Relaxed structures: WTeS on WSTe

In the stack, the two sheets are strained by up to about 3% to share a cell.

The stack (14 S, 14 Te and 14 W atoms), relaxed in r2SCAN+rVV10:
42
Lattice="8.863 0 0 -4.4315 7.6756 0 0 0 24.3867" pbc="T T F"
S 3.798 0.73 6.999
S 0.633 1.828 6.999
S 6.331 2.924 6.999
S 3.165 4.021 6.999
S 0 5.117 6.999
S -3.165 6.213 6.999
S 2.532 7.31 6.999
W 0 0 8.475
W 5.697 1.097 8.475
W 2.533 2.193 8.475
W -0.633 3.289 8.474
W 5.065 4.386 8.475
W 1.899 5.483 8.475
W -1.267 6.579 8.475
Te 3.798 0.732 10.375
Te 0.636 1.827 10.372
Te 6.331 2.921 10.374
Te 3.166 4.023 10.372
Te -0.002 5.116 10.368
Te -3.166 6.212 10.374
Te 2.53 7.312 10.374
S 5.375 0.901 14.012
S -0.327 1.999 14.017
S 2.842 3.091 14.016
S 6.006 4.192 14.013
S 0.312 5.288 14.021
S 3.476 6.382 14.014
S -2.221 7.481 14.013
W 0.31 0.17 15.49
W 3.476 1.266 15.492
W 6.64 2.363 15.492
W 0.943 3.46 15.492
W 4.108 4.556 15.491
W -1.59 5.652 15.491
W 1.577 6.75 15.492
Te 5.375 0.901 17.387
Te -0.323 1.998 17.387
Te 2.842 3.094 17.387
Te 6.008 4.191 17.387
Te 0.31 5.287 17.388
Te 3.475 6.383 17.387
Te -2.222 7.48 17.387
